Relaxed structures: CoAl5

In CoAl5, one Co atom in 4 was replaced by Mn, Fe or Cu. All runs used one cell of 24 atoms, in which the atoms and the lattice relaxed.

CoAl5 (I4/mcm), relaxed in PBEsol:
{"group": "I4/mcm", "cell": {"a": 6.198, "c": 9.524}, "sites": [["Al", "4c", 0, 0, 0], ["Al", "16l", 0.1565, 0.3435, 0.3545], ["Co", "4a", 0, 0, 0.25]]}

Mn substituting for Co in CoAl5 (I4/mcm), 1 in 4, spin-polarized, relaxed in PBEsol:
{"group": "P422", "cell": {"a": 6.207, "c": 9.577}, "sites": [["Al", "2g", 0, 0, 0.2515], ["Al", "2h", 0.5, 0.5, 0.2498], ["Al", "8p", 0.1578, 0.3456, 0.396], ["Al", "8p", 0.159, 0.3414, 0.105], ["Co", "1b", 0, 0, 0.5], ["Co", "1c", 0.5, 0.5, 0], ["Co", "1d", 0.5, 0.5, 0.5], ["Mn", "1a", 0, 0, 0]]}

Mn substituting for Co in CoAl5 (I4/mcm), 1 in 4, spin-polarized, relaxed in r2SCAN (doubtful):
{"group": "P422", "cell": {"a": 6.244, "c": 9.556}, "sites": [["Al", "2g", 0, 0, 0.2526], ["Al", "2h", 0.5, 0.5, 0.2509], ["Al", "8p", 0.1573, 0.346, 0.3969], ["Al", "8p", 0.1611, 0.3447, 0.1051], ["Co", "1b", 0, 0, 0.5], ["Co", "1c", 0.5, 0.5, 0], ["Co", "1d", 0.5, 0.5, 0.5], ["Mn", "1a", 0, 0, 0]]}

Fe substituting for Co in CoAl5 (I4/mcm), 1 in 4, relaxed in PBEsol:
{"group": "P422", "cell": {"a": 6.204, "c": 9.525}, "sites": [["Al", "2g", 0, 0, 0.2499], ["Al", "2h", 0.5, 0.5, 0.2491], ["Al", "8p", 0.1562, 0.3414, 0.1039], ["Al", "8p", 0.1573, 0.3443, 0.3955], ["Co", "1b", 0, 0, 0.5], ["Co", "1c", 0.5, 0.5, 0], ["Co", "1d", 0.5, 0.5, 0.5], ["Fe", "1a", 0, 0, 0]]}

Fe substituting for Co in CoAl5 (I4/mcm), 1 in 4, relaxed in r2SCAN:
{"group": "P422", "cell": {"a": 6.227, "c": 9.487}, "sites": [["Al", "2g", 0, 0, 0.2497], ["Al", "2h", 0.5, 0.5, 0.249], ["Al", "8p", 0.156, 0.3416, 0.1031], ["Al", "8p", 0.1571, 0.3445, 0.396], ["Co", "1b", 0, 0, 0.5], ["Co", "1c", 0.5, 0.5, 0], ["Co", "1d", 0.5, 0.5, 0.5], ["Fe", "1a", 0, 0, 0]]}

Cu substituting for Co in CoAl5 (I4/mcm), 1 in 4, relaxed in PBEsol:
{"group": "P422", "cell": {"a": 6.202, "c": 9.645}, "sites": [["Al", "2g", 0, 0, 0.2539], ["Al", "2h", 0.5, 0.5, 0.2543], ["Al", "8p", 0.1552, 0.3441, 0.3965], ["Al", "8p", 0.161, 0.3524, 0.1078], ["Co", "1b", 0, 0, 0.5], ["Co", "1c", 0.5, 0.5, 0], ["Co", "1d", 0.5, 0.5, 0.5], ["Cu", "1a", 0, 0, 0]]}

Cu substituting for Co in CoAl5 (I4/mcm), 1 in 4, relaxed in r2SCAN:
{"group": "P422", "cell": {"a": 6.221, "c": 9.607}, "sites": [["Al", "2g", 0, 0, 0.254], ["Al", "2h", 0.5, 0.5, 0.2543], ["Al", "8p", 0.1553, 0.3441, 0.3968], ["Al", "8p", 0.1611, 0.3525, 0.1075], ["Co", "1b", 0, 0, 0.5], ["Co", "1c", 0.5, 0.5, 0], ["Co", "1d", 0.5, 0.5, 0.5], ["Cu", "1a", 0, 0, 0]]}
